Relaxed structures: SrHCl

In SrHCl, every Sr atom was replaced by Ca, Ba or Pb. Each began in the structure of SrHCl, and the atoms and the lattice relaxed within its symmetry.

SrHCl (P63/mmc), relaxed in RPBE (Quantum ESPRESSO):
{"group": "P6_3/mmc", "cell": {"a": 4.192, "c": 8.623}, "sites": [["Cl", "2a", 0, 0, 0], ["H", "2c", "1/3", "2/3", 0.25], ["Sr", "2d", "1/3", "2/3", 0.75]]}

SrHCl (P63/mmc), relaxed in r2SCAN (GPAW):
{"group": "P6_3/mmc", "cell": {"a": 4.116, "c": 8.15}, "sites": [["Cl", "2a", 0, 0, 0], ["H", "2c", "1/3", "2/3", 0.25], ["Sr", "2d", "1/3", "2/3", 0.75]]}

SrHCl (P63/mmc), relaxed in PBE (CP2K):
{"group": "P6_3/mmc", "cell": {"a": 4.158, "c": 8.324}, "sites": [["Cl", "2a", 0, 0, 0], ["H", "2c", "1/3", "2/3", 0.25], ["Sr", "2d", "1/3", "2/3", 0.75]]}

CaHCl (P63/mmc), relaxed in PBEsol (VASP):
{"group": "P6_3/mmc", "cell": {"a": 3.793, "c": 7.918}, "sites": [["Ca", "2d", "1/3", "2/3", 0.75], ["Cl", "2a", 0, 0, 0], ["H", "2c", "1/3", "2/3", 0.25]]}

CaHCl (P63/mmc), relaxed in RPBE (Quantum ESPRESSO):
{"group": "P6_3/mmc", "cell": {"a": 3.906, "c": 8.406}, "sites": [["Ca", "2d", "1/3", "2/3", 0.75], ["Cl", "2a", 0, 0, 0], ["H", "2c", "1/3", "2/3", 0.25]]}

CaHCl (P63/mmc), relaxed in PBE (CP2K):
{"group": "P6_3/mmc", "cell": {"a": 3.867, "c": 8.156}, "sites": [["Ca", "2d", "1/3", "2/3", 0.75], ["Cl", "2a", 0, 0, 0], ["H", "2c", "1/3", "2/3", 0.25]]}

BaHCl (P63/mmc), relaxed in PBEsol (VASP) (doubtful):
{"group": "P6_3/mmc", "cell": {"a": 4.397, "c": 7.948}, "sites": [["Ba", "2d", "1/3", "2/3", 0.75], ["Cl", "2a", 0, 0, 0], ["H", "2c", "1/3", "2/3", 0.25]]}

BaHCl (P63/mmc), relaxed in RPBE (Quantum ESPRESSO) (doubtful: it relaxed to a cell whose proportions differ from the given one's by over 8%):
{"group": "P6_3/mmc", "cell": {"a": 4.497, "c": 8.85}, "sites": [["Ba", "2d", "1/3", "2/3", 0.75], ["Cl", "2a", 0, 0, 0], ["H", "2c", "1/3", "2/3", 0.25]]}

BaHCl (P63/mmc), relaxed in r2SCAN (GPAW):
{"group": "P6_3/mmc", "cell": {"a": 4.456, "c": 8.216}, "sites": [["Ba", "2d", "1/3", "2/3", 0.75], ["Cl", "2a", 0, 0, 0], ["H", "2c", "1/3", "2/3", 0.25]]}

BaHCl (P63/mmc), relaxed in PBE (CP2K):
{"group": "P6_3/mmc", "cell": {"a": 4.477, "c": 8.528}, "sites": [["Ba", "2d", "1/3", "2/3", 0.75], ["Cl", "2a", 0, 0, 0], ["H", "2c", "1/3", "2/3", 0.25]]}

PbHCl (P63/mmc), relaxed in PBEsol (VASP) (doubtful):
{"group": "P6_3/mmc", "cell": {"a": 3.935, "c": 8.497}, "sites": [["Cl", "2a", 0, 0, 0], ["H", "2c", "1/3", "2/3", 0.25], ["Pb", "2d", "1/3", "2/3", 0.75]]}

PbHCl (P63/mmc), relaxed in RPBE (Quantum ESPRESSO):
{"group": "P6_3/mmc", "cell": {"a": 4.078, "c": 8.959}, "sites": [["Cl", "2a", 0, 0, 0], ["H", "2c", "1/3", "2/3", 0.25], ["Pb", "2d", "1/3", "2/3", 0.75]]}

PbHCl (P63/mmc), relaxed in PBE (CP2K):
{"group": "P6_3/mmc", "cell": {"a": 4.061, "c": 8.709}, "sites": [["Cl", "2a", 0, 0, 0], ["H", "2c", "1/3", "2/3", 0.25], ["Pb", "2d", "1/3", "2/3", 0.75]]}

BaHCl (P63/mmc), held on the lattice of SrHCl, relaxed in PBEsol (VASP):
{"group": "P6_3/mmc", "cell": {"a": 4.083, "c": 8.001}, "sites": [["Ba", "2d", "1/3", "2/3", 0.75], ["Cl", "2a", 0, 0, 0], ["H", "2c", "1/3", "2/3", 0.25]]}

BaHCl (P63/mmc), held on the lattice of SrHCl, relaxed in RPBE (Quantum ESPRESSO):
{"group": "P6_3/mmc", "cell": {"a": 4.192, "c": 8.623}, "sites": [["Ba", "2d", "1/3", "2/3", 0.75], ["Cl", "2a", 0, 0, 0], ["H", "2c", "1/3", "2/3", 0.25]]}

BaHCl (P63/mmc), held on the lattice of SrHCl, relaxed in PBE (CP2K):
{"group": "P6_3/mmc", "cell": {"a": 4.158, "c": 8.324}, "sites": [["Ba", "2d", "1/3", "2/3", 0.75], ["Cl", "2a", 0, 0, 0], ["H", "2c", "1/3", "2/3", 0.25]]}
